Relaxed structures: R-3m LiPb(11-20) on Pnma HfSi(210)

6 cells of LiPb(11-20) on 2 of HfSi(210), with [1-102] along [1-20]; the film is strained by +2.1% and −1.2% in the plane and −0.2% along its normal. The learned potential PET-MAD placed the film on the substrate, for up to three pairs of terminations. DFT then relaxed up to 6 Å on each side of the interface, with the rest of the substrate held and the rest of the film rigid, and the same atoms of each slab alone.

The interface (40 Hf, 30 Li, 30 Pb and 40 Si atoms), relaxed in r2SCAN+rVV10:
140
Lattice="0 10.1757 0 -10.4362 0 0 0 0 38.4" pbc="T T F"
Si -9.69 1.975 7.58
Si -4.472 1.975 7.58
Si -8.575 7.062 7.581
Si -3.357 7.062 7.581
Hf -8.46 4.423 7.998
Hf -3.241 4.423 7.998
Hf -9.805 9.511 7.995
Hf -4.587 9.511 7.995
Si -5.897 3.779 8.325
Si -0.679 3.779 8.325
Si -7.149 8.866 8.323
Si -1.931 8.866 8.323
Hf -7.164 1.397 8.46
Hf -1.946 1.397 8.46
Hf -5.886 6.487 8.461
Hf -0.667 6.487 8.461
Si -9.764 4.719 10.258
Si -4.546 4.719 10.258
Si -8.503 9.806 10.257
Si -3.285 9.806 10.257
Hf -9.794 2.029 10.383
Hf -4.576 2.029 10.383
Hf -8.47 7.115 10.384
Hf -3.252 7.115 10.384
Hf -7.197 4.082 10.901
Hf -1.978 4.082 10.901
Hf -5.852 9.172 10.898
Hf -0.634 9.172 10.898
Si -7.104 1.397 11.1
Si -1.886 1.397 11.1
Si -5.942 6.486 11.1
Si -0.724 6.486 11.1
Si -8.554 2.333 12.772
Si -3.335 2.333 12.772
Si -9.71 7.421 12.772
Si -4.492 7.421 12.772
Hf -9.782 4.73 12.932
Hf -4.564 4.73 12.932
Hf -8.481 9.818 12.932
Hf -3.263 9.818 12.932
Hf -5.872 1.721 13.443
Hf -0.654 1.721 13.443
Hf -7.173 6.809 13.443
Hf -1.955 6.809 13.443
Si -7.101 4.119 13.604
Si -1.883 4.119 13.604
Si -5.944 9.207 13.604
Si -0.726 9.207 13.604
Si -4.496 0 15.294
Si -8.55 5.088 15.294
Si -3.336 5.086 15.301
Si -9.71 10.174 15.301
Hf -8.468 2.396 15.472
Hf -3.247 2.397 15.479
Hf -9.8 7.484 15.479
Hf -4.579 7.484 15.472
Hf -5.868 4.477 15.983
Hf -0.651 4.465 15.984
Hf -7.178 9.565 15.983
Hf -1.96 9.552 15.984
Si -5.905 1.784 16.135
Si -0.681 1.773 16.125
Si -7.142 6.872 16.135
Si -1.93 6.86 16.125
Hf -4.545 0.039 17.951
Hf -9.763 0.065 17.968
Si -9.754 2.745 17.98
Si -4.522 2.761 17.976
Hf -8.503 5.125 17.952
Hf -3.285 5.154 17.968
Si -8.525 7.849 17.973
Si -3.295 7.834 17.981
Hf -7.184 2.095 18.43
Hf -1.991 2.092 18.39
Hf -5.865 7.184 18.429
Hf -0.62 7.179 18.391
Si -5.992 4.492 18.741
Si -0.786 4.504 18.747
Si -7.056 9.58 18.742
Si -1.828 9.592 18.751
Li -9.723 3.638 20.713
Li -3.355 8.745 20.714
Pb -4.756 1.312 20.766
Li -2.846 3.696 20.846
Pb -8.34 6.403 20.762
Li -10.247 8.79 20.849
Pb -8.397 0.988 20.983
Pb -4.68 6.084 20.988
Pb -1.178 1.216 21.138
Li -6.786 3.65 21.074
Pb -1.474 6.296 21.128
Li -6.306 8.723 21.082
Pb -4.809 3.845 23.341
Pb -8.287 8.924 23.343
Li -6.569 1.347 23.4
Li -3.106 1.374 23.447
Pb -1.302 3.898 23.417
Li -6.53 6.434 23.398
Li -10.001 6.455 23.45
Pb -1.356 8.991 23.417
Li -9.974 1.358 23.518
Pb -8.312 3.935 23.478
Li -3.111 6.451 23.519
Pb -4.783 9.025 23.481
Pb -8.289 1.087 25.903
Pb -4.81 1.087 25.903
Pb -1.331 1.087 25.903
Li -10.028 3.631 25.903
Li -6.55 3.631 25.903
Li -3.071 3.631 25.903
Pb -8.289 6.175 25.903
Pb -4.81 6.175 25.903
Pb -1.331 6.175 25.903
Li -10.028 8.719 25.903
Li -6.55 8.719 25.903
Li -3.071 8.719 25.903
Li -10.03 1.104 28.333
Li -6.551 1.104 28.333
Li -3.073 1.104 28.333
Li -10.03 6.192 28.333
Li -6.551 6.192 28.333
Li -3.073 6.192 28.333
Pb -8.294 3.647 28.424
Pb -4.816 3.647 28.424
Pb -1.337 3.647 28.424
Pb -8.294 8.735 28.424
Pb -4.816 8.735 28.424
Pb -1.337 8.735 28.424
Pb -8.297 1.1 30.863
Pb -4.818 1.1 30.863
Pb -1.34 1.1 30.863
Li -10.034 3.642 30.873
Li -6.555 3.642 30.873
Li -3.076 3.642 30.873
Pb -8.297 6.188 30.863
Pb -4.818 6.188 30.863
Pb -1.34 6.188 30.863
Li -10.034 8.73 30.873
Li -6.555 8.73 30.873
Li -3.076 8.73 30.873

The strained slab of R-3m LiPb(11-20) alone (30 Li and 30 Pb atoms), relaxed in r2SCAN+rVV10:
60
Lattice="0 10.1757 0 -10.4362 0 0 0 0 23.04" pbc="T T F"
Pb -8.297 0.941 6.549
Pb -4.814 0.933 6.544
Pb -1.345 0.934 6.542
Pb -8.296 6.024 6.542
Pb -4.819 6.021 6.544
Pb -1.34 6.024 6.545
Li -10.043 3.474 6.553
Li -6.55 3.471 6.555
Li -3.079 3.472 6.56
Li -10.038 8.562 6.556
Li -6.553 8.561 6.557
Li -3.081 8.556 6.557
Pb -8.297 4.002 9.003
Pb -4.818 4.01 9.011
Pb -1.339 4.01 9.009
Pb -8.296 9.097 9.008
Pb -4.818 9.095 9.011
Pb -1.339 9.094 9.009
Li -10.041 1.506 9.069
Li -6.55 1.507 9.069
Li -3.078 1.508 9.07
Li -10.032 6.593 9.068
Li -6.558 6.593 9.068
Li -3.077 6.595 9.069
Pb -8.294 1.049 11.532
Pb -4.816 1.049 11.532
Pb -1.337 1.049 11.532
Li -10.034 3.593 11.532
Li -6.555 3.593 11.532
Li -3.076 3.593 11.532
Pb -8.294 6.137 11.532
Pb -4.816 6.137 11.532
Pb -1.337 6.137 11.532
Li -10.034 8.681 11.532
Li -6.555 8.681 11.532
Li -3.076 8.681 11.532
Li -10.036 1.066 13.961
Li -6.557 1.066 13.961
Li -3.078 1.066 13.961
Li -10.036 6.154 13.961
Li -6.557 6.154 13.961
Li -3.078 6.154 13.961
Pb -8.3 3.609 14.052
Pb -4.821 3.609 14.052
Pb -1.343 3.609 14.052
Pb -8.3 8.697 14.052
Pb -4.821 8.697 14.052
Pb -1.343 8.697 14.052
Pb -8.303 1.062 16.491
Pb -4.824 1.062 16.491
Pb -1.345 1.062 16.491
Li -10.039 3.603 16.501
Li -6.561 3.603 16.501
Li -3.082 3.603 16.501
Pb -8.303 6.149 16.491
Pb -4.824 6.149 16.491
Pb -1.345 6.149 16.491
Li -10.039 8.691 16.501
Li -6.561 8.691 16.501
Li -3.082 8.691 16.501
